Relaxed structures from a DFT study of an O vacancy near the interface of amorphous HfO2 on amorphous InGaZn4O7

They can include metastable forms and reference structures, such as a clean host or a free molecule. Learned potentials proposed many of the starting structures, and made any amorphous part.

A reaction's end (Ga11H2Hf40In11O156Zn44, charge +2), relaxed in r2SCAN:
264
Lattice="11 0 0 0 11 0 0 0 26.5684" pbc="T T T"
O 4.413 8.622 0.091
O 2.973 6.472 0.624
O 10.96 7.132 0.555
In 1.492 2.538 0.855
O 6.784 8.988 0.906
O 9.723 9.508 0.89
Zn 0.147 10.814 1.048
Zn 7.337 7.126 1.11
O 6.177 5.565 1.311
Zn 2.866 8.385 1.375
O 1.883 9.995 1.373
Zn 5.885 1.819 1.456
O 1.308 4.501 1.477
O 5.178 10.995 1.52
In 7.991 10.535 1.582
Zn 4.411 5.994 1.947
O 10.856 1.593 2.019
Zn 3.327 0.066 2.142
Zn 10.165 7.929 2.189
O 7.783 1.463 2.303
O 2.621 1.859 2.487
Zn 5.546 9.169 2.485
O 5.364 3.281 2.585
O 8.888 4.135 2.669
Zn 6.914 4.374 2.691
Ga 9.29 2.372 2.765
O 8.415 7.261 2.788
O 4.241 7.825 2.809
Zn 1.451 5.187 3.237
O 3.432 5.456 3.619
O 7.045 9.967 3.584
Zn 0.97 1.839 3.72
O 0.091 6.509 3.668
In 3.71 3.23 3.752
O 10.248 9.169 3.93
O 3.976 10.56 4
In 9.03 5.704 4.121
Zn 5.771 0.227 4.391
O 1.696 3.53 4.447
Zn 8.184 8.659 4.423
O 9.931 1.87 4.508
Ga 3.663 7.12 4.505
O 7.074 4.871 4.624
O 2.183 8.34 4.592
Zn 10.1 10.936 4.712
Ga 0.39 7.947 4.791
O 5.004 2.055 5.031
O 1.254 0.293 5.09
Ga 2.722 10.032 5.171
Zn 6.339 3.357 5.467
O 8.242 7.193 5.679
O 5.029 7.396 5.694
Zn 0.994 4.652 5.938
O 10.004 4.935 5.869
Zn 9.516 3.044 6.096
Zn 6.496 6.141 6.069
O 8.877 10.422 6.132
O 2.267 6.037 6.379
O 5.981 10.851 6.407
Ga 1.15 1.32 6.648
O 0.039 7.931 6.594
Zn 5.335 8.987 6.75
Zn 4.627 1.3 6.758
O 7.729 2.414 6.763
O 0.4 2.948 6.939
O 5.335 4.512 6.88
O 3.29 9.522 6.889
Ga 7.657 0.501 6.964
In 9.442 6.54 7.318
O 2.819 1.14 7.426
Zn 10.121 9.539 7.368
Zn 3.676 5.271 7.457
Zn 1.911 7.576 7.601
O 0.142 0.21 7.739
O 7.626 5.5 7.985
In 6.566 3.636 8.407
O 6.315 8.35 8.363
O 5.189 2.022 8.507
Ga 2.62 10.432 8.457
Zn 0.62 3.857 8.71
O 10.71 5.576 8.725
O 7.681 0.245 8.79
O 9.365 8.38 8.805
O 2.576 4.117 8.919
O 3.495 6.875 8.866
O 1.49 9.014 8.893
Zn 3.285 2.332 9.2
Ga 0.203 0.899 9.449
Zn 5.716 0.508 9.538
Zn 4.604 8.346 9.456
In 6.712 6.447 9.582
O 4.159 10.24 9.621
O 2.009 0.752 9.846
O 10.639 2.569 9.811
In 7.659 9.324 9.85
O 5.336 4.873 10.035
In 10.922 8.912 10.292
O 7.327 3.091 10.421
In 3.289 5.486 10.433
O 10.102 10.839 10.431
Zn 8.196 1.326 10.481
Ga 10.283 5.875 10.454
O 8.425 6.084 10.858
O 6.041 7.958 10.866
O 6.754 0.005 11.109
O 4.008 2.106 11.095
O 0.459 7.114 11.148
Zn 5.542 3.367 11.371
In 3.275 10.997 11.497
Zn 8.417 4.21 11.604
O 8.806 8.902 11.615
O 10.411 4.51 11.707
Zn 10.752 2.583 11.768
O 1.627 9.756 11.959
O 2.23 4.639 12.087
O 3.725 6.819 12.14
Zn 2.068 7.901 12.165
O 9.061 1.599 12.34
Zn 2.635 2.749 12.291
H 4.589 9.432 12.268
Zn 9.453 10.647 12.287
Zn 8.36 7.241 12.502
Ga 5.147 7.946 12.582
Zn 6.149 0.194 12.896
O 1.043 1.725 12.919
Zn 0.508 5.457 13.078
O 5.125 4.064 13.176
H 7.592 9.326 13.254
O 4.247 0.519 13.372
O 8.217 4.15 13.544
O 6.586 7.113 13.464
Zn 3.489 5.18 13.555
Zn 1.062 10.776 13.696
O 1.408 7.115 13.8
O 6.613 1.817 13.909
Zn 6.507 5.105 13.944
O 9.602 6.61 13.864
O 10.231 9.933 13.905
Ga 8.368 2.335 13.967
O 7.234 9.867 13.98
O 2.978 2.936 14.27
Zn 10.747 8.084 14.365
O 10.938 4.207 14.609
O 4.548 8.287 14.647
Hf 4.851 2.321 14.749
O 2.205 9.695 14.906
Zn 4.091 10.264 14.91
Hf 1.126 2.611 14.967
O 9.444 1.54 15.239
Hf 9.282 5.194 15.316
O 3.126 5.717 15.398
Hf 2.575 7.681 15.439
Hf 8.844 10.338 15.435
O 1.013 0.787 15.591
O 7.255 5.849 15.619
Hf 6.46 7.764 15.598
O 8.393 8.395 15.979
O 4.742 0.772 16.096
O 5.093 3.797 16.06
O 8.184 3.685 16.191
O 0.671 7.891 16.181
O 7.533 0.47 16.472
O 1.865 3.285 16.736
O 10.279 9.939 16.687
Hf 1.348 10.264 16.921
O 5.378 6.632 17.003
O 5.843 9.164 16.959
O 9.764 6.01 17.065
Hf 3.367 4.654 17.152
O 2.945 8.828 17.169
Hf 8.737 2.046 17.294
Hf 6.634 4.714 17.403
Hf 10.178 7.949 17.552
Hf 5.876 0.12 17.692
O 1.99 0.706 18.09
O 10.25 3.5 18.059
Hf 4.47 7.973 18.223
O 10.228 1.004 18.278
O 2.959 6.298 18.263
O 7.279 2.953 18.37
Hf 0.931 2.314 18.5
O 4.898 4.333 18.493
O 7.696 5.854 18.723
O 0.437 9.311 18.696
O 7.585 0.428 18.93
O 8.757 8.701 18.87
O 4.781 9.921 18.991
O 2.333 3.864 19.133
O 5.13 1.536 19.204
Hf 9.58 5.118 19.176
O 0.177 6.715 19.15
Hf 9.386 10.624 19.596
O 5.648 7.445 19.828
Hf 4.21 3.285 20.091
Hf 1.811 5.7 20.07
Hf 7.682 7.719 20.286
Hf 7.244 2.059 20.37
O 8.676 3.687 20.419
O 0.676 2.049 20.498
Hf 1.165 8.908 20.483
Hf 4.408 0.041 20.58
O 2.765 7.596 20.575
O 2.445 10.418 20.614
O 10.975 4.694 20.73
O 9.025 1.176 20.836
O 8.994 6.433 20.925
O 5.907 3.485 21.102
O 10.902 10.427 21.065
O 3.388 1.744 21.201
O 3.523 4.986 21.18
O 8.382 9.55 21.252
O 6.221 0.547 21.416
Hf 10.066 2.788 21.573
Hf 4.714 7.425 21.682
Hf 1.621 0.83 21.891
O 4.741 9.49 21.889
O 10.98 8.009 22.04
O 6.738 8.017 22.148
O 1.406 5.957 22.3
Hf 10.201 5.937 22.487
O 5.74 5.923 22.621
O 7.82 2.56 22.652
Hf 6.631 10.061 22.72
O 1.693 3.191 22.903
Hf 9.936 9.907 22.875
O 10.848 1.19 22.958
Hf 6.533 4.112 22.99
O 1.605 9.735 23.002
Hf 2.9 4.642 23.125
O 10.296 3.986 23.21
O 8.27 5.519 23.436
O 3.577 7.353 23.354
Hf 1.542 7.712 23.482
O 8.315 10.924 23.541
O 4.606 3.511 23.624
O 2.406 0.988 23.809
O 8.864 8.299 23.774
Hf 7.128 7.114 24.102
O 5.738 0.622 24.219
Hf 0.516 2.487 24.525
O 10.947 6.744 24.473
O 6.09 8.926 24.489
Hf 7.753 1.529 24.651
O 2.435 5.709 24.81
O 10.785 9.719 24.771
Hf 4.081 1.908 24.867
Zn 9.134 4.176 24.912
O 7.188 3.602 24.971
Hf 1.861 10.444 25.043
O 9.54 2.123 25.114
O 5.619 6.124 25.232
O 2.141 8.419 25.298
Hf 3.927 7.16 25.447
O 2.397 2.959 25.566
O 10.977 4.136 25.745
Hf 9.857 8.129 25.661
O 3.685 0.057 25.786
O 8.194 7.034 25.911
O 0.826 0.92 26.052
Hf 5.577 10.203 26.059
O 7.308 0.393 26.298
Zn 5.925 4.42 26.274
O 5.125 2.624 26.389
Hf 1.102 5.662 26.406

A reaction's end (Ga11H2Hf40In11O156Zn44, charge +2), relaxed in r2SCAN:
264
Lattice="11 0 0 0 11 0 0 0 26.5684" pbc="T T T"
O 4.395 8.619 0.128
O 10.951 7.117 0.541
O 2.963 6.468 0.644
In 1.485 2.507 0.861
O 6.777 8.976 0.91
O 9.722 9.497 0.866
Zn 7.337 7.114 1.107
Zn 0.163 10.785 1.056
O 6.18 5.552 1.313
Zn 5.899 1.8 1.438
Zn 2.862 8.366 1.431
O 1.295 4.473 1.48
O 1.87 9.966 1.476
O 5.173 10.983 1.529
In 7.993 10.518 1.578
O 10.863 1.567 2.027
Zn 4.424 6.002 1.959
Zn 3.331 0.049 2.17
Zn 10.171 7.921 2.171
O 7.797 1.441 2.314
O 2.632 1.847 2.488
Zn 5.541 9.146 2.499
O 5.398 3.247 2.59
O 8.907 4.122 2.661
Zn 6.932 4.362 2.684
Ga 9.302 2.357 2.768
O 8.427 7.247 2.777
O 4.241 7.801 2.854
Zn 1.467 5.168 3.229
O 3.448 5.419 3.608
O 0.113 6.508 3.646
O 7.052 9.95 3.581
Zn 0.985 1.824 3.722
In 3.733 3.21 3.743
O 10.248 9.171 3.918
O 4.005 10.559 4.024
In 9.059 5.692 4.109
Zn 5.803 0.238 4.378
O 1.717 3.513 4.446
Zn 8.196 8.641 4.403
O 9.947 1.87 4.515
O 7.106 4.859 4.62
Ga 3.635 7.059 4.561
O 2.195 8.344 4.586
Zn 10.105 10.935 4.713
Ga 0.404 7.955 4.761
O 5.028 2.048 5.039
O 1.272 0.285 5.093
Ga 2.74 10.025 5.176
Zn 6.364 3.349 5.457
O 8.277 7.182 5.663
O 5.047 7.364 5.699
Zn 1.045 4.66 5.921
O 10.052 4.939 5.859
Zn 9.55 3.05 6.1
Zn 6.533 6.129 6.061
O 8.896 10.423 6.144
O 2.353 6.066 6.285
O 6.011 10.846 6.399
Ga 1.18 1.328 6.642
O 0.09 7.928 6.572
Zn 5.384 8.983 6.682
Zn 4.666 1.288 6.768
O 7.759 2.41 6.77
O 0.442 2.962 6.935
O 5.362 4.488 6.882
O 3.296 9.491 6.902
Ga 7.679 0.499 6.98
In 9.484 6.544 7.303
Zn 10.178 9.54 7.342
O 2.851 1.127 7.416
Zn 3.714 5.284 7.436
Zn 1.973 7.632 7.538
O 0.154 0.23 7.723
O 7.67 5.467 7.95
O 6.354 8.337 8.295
In 6.598 3.606 8.397
O 5.218 1.992 8.532
Ga 2.634 10.438 8.468
Zn 0.63 3.869 8.709
O 10.714 5.579 8.742
O 9.386 8.366 8.739
O 7.671 0.261 8.814
O 3.506 6.885 8.817
O 2.594 4.143 8.886
O 1.491 9.027 8.887
Zn 3.303 2.356 9.166
Zn 4.638 8.354 9.342
Ga 0.198 0.904 9.439
In 6.769 6.415 9.536
Zn 5.723 0.506 9.633
O 4.164 10.227 9.665
O 2.014 0.774 9.822
O 10.659 2.581 9.805
In 7.694 9.319 9.783
O 5.346 4.896 10.023
In 10.91 8.885 10.271
O 7.341 3.104 10.429
In 3.292 5.517 10.403
O 10.127 10.828 10.421
Zn 8.163 1.323 10.527
Ga 10.29 5.882 10.476
O 6.097 7.957 10.758
O 8.43 6.09 10.883
O 4 2.15 11.069
O 0.509 7.106 11.14
O 6.789 10.936 11.182
Zn 5.553 3.378 11.35
In 3.243 0.075 11.483
O 8.896 8.83 11.487
Zn 8.421 4.236 11.635
O 10.427 4.515 11.728
Zn 10.749 2.577 11.757
O 1.679 9.791 12.014
O 2.267 4.679 12.081
O 3.754 6.861 12.116
Zn 2.083 7.932 12.204
Zn 9.338 10.579 12.241
O 9.082 1.571 12.325
Zn 2.641 2.793 12.282
Ga 5.256 7.919 12.4
Zn 8.324 7.335 12.543
H 4.778 9.396 12.532
O 1.061 1.749 12.904
Zn 0.536 5.468 13.077
Zn 6.241 10.868 13.066
O 5.157 4.045 13.165
O 4.276 0.503 13.308
Zn 3.549 5.224 13.521
O 6.501 7.052 13.459
O 8.228 4.12 13.569
Zn 0.966 10.789 13.696
O 1.401 7.124 13.814
O 6.634 1.696 13.869
Ga 8.362 2.299 13.934
O 9.545 6.642 13.904
O 10.166 9.934 13.864
Zn 6.523 5.072 13.993
O 3.021 2.917 14.26
O 7.159 9.617 14.287
Zn 10.73 8.107 14.353
O 10.968 4.234 14.618
Hf 4.911 2.326 14.703
Zn 3.769 10.491 14.864
Hf 1.168 2.639 14.951
O 4.437 8.438 14.958
O 2.05 9.634 14.971
O 9.398 1.504 15.232
Hf 9.315 5.204 15.361
O 3.152 5.713 15.354
Hf 8.751 10.348 15.385
Hf 6.624 7.834 15.529
O 1.034 0.818 15.568
O 7.304 5.881 15.614
Hf 2.439 7.614 15.582
H 4.701 8.868 15.831
O 5.152 3.808 16.019
O 4.691 0.802 16.076
O 8.453 8.35 16.147
O 8.2 3.712 16.217
O 0.57 7.74 16.206
O 7.502 0.498 16.504
O 10.277 9.913 16.591
O 1.869 3.307 16.73
O 5.787 9.167 16.931
O 5.427 6.648 17.008
Hf 1.288 10.314 16.964
Hf 3.395 4.641 17.108
O 9.751 5.994 17.152
Hf 8.717 2.051 17.298
O 2.862 8.857 17.254
Hf 6.637 4.759 17.41
Hf 10.081 7.995 17.548
Hf 5.844 0.145 17.684
O 1.984 0.756 18.088
O 10.237 3.505 18.093
O 2.93 6.307 18.137
O 10.22 0.995 18.248
Hf 4.461 7.941 18.231
O 7.271 2.97 18.385
Hf 0.918 2.35 18.512
O 4.888 4.326 18.478
O 0.303 9.397 18.692
O 7.674 5.872 18.777
O 7.563 0.434 18.945
O 8.692 8.723 18.903
O 4.802 9.905 18.982
O 2.327 3.875 19.134
O 5.095 1.529 19.185
Hf 9.557 5.127 19.212
O 0.231 6.832 19.258
Hf 9.377 10.63 19.595
O 5.625 7.433 19.832
Hf 4.191 3.271 20.083
Hf 1.804 5.697 20.077
Hf 7.655 7.713 20.309
Hf 7.231 2.052 20.375
O 8.663 3.694 20.441
Hf 1.102 8.828 20.419
O 0.67 2.033 20.5
O 2.778 7.583 20.518
Hf 4.371 0.012 20.558
O 2.41 10.356 20.556
O 10.981 4.688 20.72
O 9.023 1.178 20.836
O 8.999 6.445 20.94
O 5.883 3.472 21.101
O 10.898 10.396 21.07
O 3.35 1.714 21.178
O 3.529 5 21.165
O 8.367 9.553 21.275
O 6.184 0.539 21.404
Hf 10.07 2.781 21.573
Hf 4.686 7.421 21.681
Hf 1.601 0.756 21.863
O 4.7 9.486 21.894
O 10.965 8.024 22.054
O 6.704 8.027 22.157
O 1.401 5.982 22.285
Hf 10.195 5.936 22.504
O 5.726 5.918 22.62
O 7.792 2.54 22.653
Hf 6.58 10.077 22.736
O 10.848 1.191 22.941
O 1.704 3.261 22.941
Hf 9.882 9.894 22.855
Hf 6.528 4.105 22.987
O 1.669 9.737 22.997
Hf 2.927 4.69 23.129
O 10.284 3.983 23.203
O 8.253 5.513 23.433
O 3.55 7.315 23.351
Hf 1.522 7.731 23.487
O 4.605 3.512 23.63
O 8.282 10.912 23.557
O 2.374 1.014 23.792
O 8.837 8.284 23.773
Hf 7.102 7.106 24.101
O 5.721 0.605 24.215
Hf 0.531 2.484 24.51
O 10.933 6.732 24.462
O 6.046 8.91 24.502
Hf 7.742 1.53 24.659
O 10.796 9.677 24.724
O 2.429 5.704 24.835
Hf 4.065 1.91 24.862
Zn 9.132 4.162 24.913
O 7.185 3.602 24.972
Hf 1.855 10.447 25.013
O 9.538 2.11 25.094
O 5.595 6.12 25.238
O 2.144 8.426 25.3
Hf 3.907 7.168 25.467
O 2.394 2.937 25.592
Hf 9.845 8.116 25.649
O 10.972 4.122 25.739
O 3.668 0.05 25.776
O 8.182 7.021 25.906
O 0.816 0.893 26.049
Hf 5.556 10.194 26.073
O 7.284 0.398 26.31
Zn 5.913 4.415 26.272
O 5.126 2.612 26.379
Hf 1.096 5.639 26.417

A reaction's end (Ga11H2Hf40In11O156Zn44, charge +2), relaxed in r2SCAN:
264
Lattice="11 0 0 0 11 0 0 0 26.5684" pbc="T T T"
O 4.425 8.628 0.069
O 2.98 6.476 0.618
O 10.965 7.138 0.56
In 1.48 2.563 0.847
O 6.787 8.997 0.905
O 9.724 9.512 0.905
Zn 0.131 10.834 1.037
Zn 7.326 7.131 1.102
O 6.171 5.568 1.311
Zn 2.871 8.395 1.342
O 1.893 10.014 1.281
O 5.183 0.006 1.507
Zn 5.878 1.833 1.459
O 1.307 4.522 1.478
In 7.99 10.544 1.582
Zn 4.399 5.98 1.941
O 10.84 1.607 2.009
Zn 3.323 0.083 2.099
Zn 10.16 7.925 2.193
O 7.765 1.472 2.3
O 2.605 1.864 2.477
Zn 5.539 9.193 2.472
O 5.341 3.288 2.595
O 8.868 4.143 2.665
Zn 6.894 4.38 2.7
Ga 9.273 2.381 2.757
O 8.405 7.257 2.782
O 4.244 7.833 2.78
Zn 1.442 5.197 3.243
O 3.421 5.467 3.627
O 7.043 9.976 3.586
Zn 0.949 1.841 3.708
O 0.072 6.508 3.676
In 3.69 3.227 3.761
O 10.233 9.168 3.948
O 3.967 10.549 3.959
In 9.011 5.699 4.124
Zn 5.754 0.226 4.395
O 1.677 3.529 4.447
Zn 8.158 8.629 4.385
O 9.909 1.872 4.496
Ga 3.68 7.148 4.468
O 7.052 4.867 4.633
O 2.175 8.333 4.574
Zn 10.069 10.94 4.708
Ga 0.383 7.942 4.802
O 4.977 2.043 5.044
O 1.251 0.305 5.075
Ga 2.711 10.035 5.137
Zn 6.308 3.354 5.473
O 8.223 7.194 5.671
O 5.015 7.398 5.691
Zn 0.947 4.628 5.941
O 9.967 4.922 5.872
Zn 9.479 3.03 6.092
Zn 6.478 6.135 6.088
O 8.91 10.494 6.193
O 2.199 5.99 6.441
O 5.978 10.842 6.402
Ga 1.16 1.321 6.639
O 0.03 7.922 6.602
Zn 4.627 1.285 6.785
O 7.698 2.419 6.78
Zn 5.311 8.988 6.757
O 0.354 2.915 6.938
O 5.31 4.492 6.888
O 3.281 9.559 6.853
Ga 7.629 0.511 7
In 9.411 6.541 7.319
O 2.816 1.169 7.448
Zn 10.126 9.536 7.371
Zn 3.651 5.242 7.455
Zn 1.839 7.497 7.668
O 0.29 0.125 7.769
O 7.59 5.507 7.985
In 6.551 3.63 8.419
O 6.297 8.328 8.366
Ga 2.558 10.415 8.405
O 5.193 1.997 8.539
Zn 0.61 3.845 8.701
O 10.67 5.548 8.717
O 7.626 0.246 8.824
O 9.341 8.362 8.767
O 2.563 4.075 8.94
O 3.48 6.833 8.869
O 1.514 8.956 8.953
Zn 3.295 2.298 9.224
Zn 4.578 8.315 9.436
Ga 0.212 0.874 9.464
Zn 5.677 0.505 9.639
In 6.697 6.447 9.607
O 4.137 10.211 9.562
O 10.665 2.548 9.806
In 7.64 9.315 9.837
O 2.021 0.722 9.89
O 5.327 4.872 10.04
In 10.874 8.87 10.303
O 7.328 3.084 10.432
In 3.263 5.447 10.435
Ga 10.237 5.838 10.449
O 10.074 10.833 10.404
Zn 8.162 1.301 10.51
O 8.394 6.083 10.882
O 5.994 7.971 10.885
O 4.055 2.115 11.129
O 0.462 7.04 11.106
O 6.752 10.939 11.18
Zn 5.562 3.407 11.381
In 3.165 10.735 11.427
O 8.891 8.844 11.516
Zn 8.382 4.224 11.635
O 10.377 4.475 11.707
Zn 10.717 2.55 11.765
O 1.47 9.657 11.968
O 2.211 4.593 12.107
O 3.686 6.759 12.139
Zn 2.015 7.81 12.137
Zn 2.585 2.697 12.244
H 4.367 9.333 12.185
O 9.048 1.549 12.337
Zn 9.398 10.581 12.271
H 4.527 1.272 12.461
Zn 8.292 7.335 12.534
Ga 5.095 7.898 12.602
O 1.024 1.701 12.917
O 4.351 0.556 13.131
Zn 0.484 5.425 13.058
Zn 6.336 10.888 13.063
O 5.149 4.035 13.207
O 6.544 7.036 13.431
O 8.208 4.114 13.569
Zn 3.493 5.131 13.557
Zn 1.021 10.77 13.719
O 1.353 7.095 13.802
O 6.604 1.71 13.902
Ga 8.343 2.298 13.941
O 9.559 6.622 13.864
O 10.182 9.941 13.914
Zn 6.516 5.097 13.986
O 3.026 2.844 14.242
O 7.126 9.639 14.279
Zn 10.699 8.096 14.355
O 10.956 4.201 14.608
O 4.503 8.225 14.57
Hf 4.903 2.349 14.794
O 2.261 9.745 14.883
Hf 1.165 2.619 14.959
O 9.385 1.529 15.24
Hf 9.301 5.206 15.325
O 3.11 5.702 15.394
Hf 2.542 7.663 15.389
Zn 4.179 10.065 15.394
Hf 8.741 10.335 15.412
Hf 6.541 7.851 15.5
O 0.957 0.809 15.583
O 7.294 5.894 15.617
O 4.732 0.8 16.099
O 5.131 3.829 16.066
O 8.437 8.361 16.117
O 8.197 3.734 16.231
O 0.666 7.972 16.168
O 7.525 0.514 16.533
O 1.914 3.277 16.723
O 10.228 9.977 16.678
O 5.725 9.242 16.826
Hf 1.296 10.264 16.876
O 5.433 6.673 16.995
O 9.826 6.022 17.065
O 2.981 8.854 17.103
Hf 3.386 4.67 17.17
Hf 8.755 2.074 17.291
Hf 6.667 4.771 17.418
Hf 10.124 8 17.518
Hf 5.896 0.173 17.739
O 1.984 0.685 18.056
O 10.294 3.521 18.056
Hf 4.489 7.96 18.193
O 10.229 1.032 18.294
O 2.981 6.329 18.253
O 7.293 2.96 18.387
Hf 0.957 2.305 18.489
O 4.922 4.354 18.501
O 7.744 5.887 18.739
O 0.412 9.338 18.671
O 8.761 8.717 18.906
O 7.579 0.42 18.988
O 4.852 9.904 18.994
O 2.361 3.878 19.115
O 5.105 1.539 19.184
Hf 9.632 5.137 19.18
O 0.217 6.753 19.198
Hf 9.402 10.64 19.604
O 5.657 7.439 19.817
Hf 4.223 3.284 20.094
Hf 1.828 5.706 20.084
Hf 7.696 7.708 20.294
Hf 7.281 2.076 20.396
O 8.72 3.698 20.425
Hf 1.148 8.877 20.44
O 0.724 2.031 20.486
Hf 4.413 0.024 20.577
O 2.77 7.593 20.592
O 2.454 10.384 20.603
O 0.02 4.685 20.721
O 9.062 1.191 20.853
O 9.023 6.436 20.94
O 5.92 3.495 21.098
O 10.923 10.413 21.064
O 3.406 1.729 21.208
O 3.535 4.981 21.188
O 8.396 9.562 21.275
O 6.219 0.558 21.412
Hf 10.131 2.799 21.557
Hf 4.724 7.426 21.673
Hf 1.642 0.797 21.898
O 4.755 9.489 21.888
O 0.001 8.018 22.044
O 6.75 8.02 22.143
O 1.417 5.959 22.307
Hf 10.211 5.949 22.51
O 5.754 5.929 22.613
O 7.801 2.556 22.651
Hf 6.654 10.068 22.704
O 10.864 1.19 22.946
O 1.693 3.19 22.887
Hf 9.951 9.91 22.876
Hf 6.538 4.117 22.998
O 1.62 9.754 23.032
Hf 2.902 4.636 23.127
O 10.308 3.993 23.203
O 8.281 5.519 23.449
O 3.597 7.368 23.356
Hf 1.565 7.726 23.475
O 8.328 10.923 23.548
O 4.614 3.515 23.623
O 2.397 0.998 23.83
O 8.891 8.286 23.766
Hf 7.143 7.123 24.098
O 5.749 0.632 24.221
Hf 0.531 2.481 24.517
O 10.967 6.75 24.478
O 6.12 8.938 24.48
Hf 7.761 1.533 24.644
O 2.451 5.711 24.806
O 10.786 9.734 24.787
Hf 4.087 1.914 24.867
Zn 9.147 4.17 24.911
O 7.198 3.603 24.975
O 9.552 2.128 25.101
Hf 1.87 10.444 25.08
O 5.635 6.125 25.225
O 2.142 8.41 25.305
Hf 3.94 7.157 25.44
O 2.407 2.974 25.561
O 10.992 4.137 25.744
Hf 9.869 8.136 25.663
O 3.703 0.067 25.785
O 8.199 7.052 25.913
Hf 5.594 10.212 26.044
O 0.827 0.94 26.057
O 7.323 0.397 26.294
Zn 5.935 4.423 26.272
O 5.127 2.634 26.392
Hf 1.108 5.675 26.396
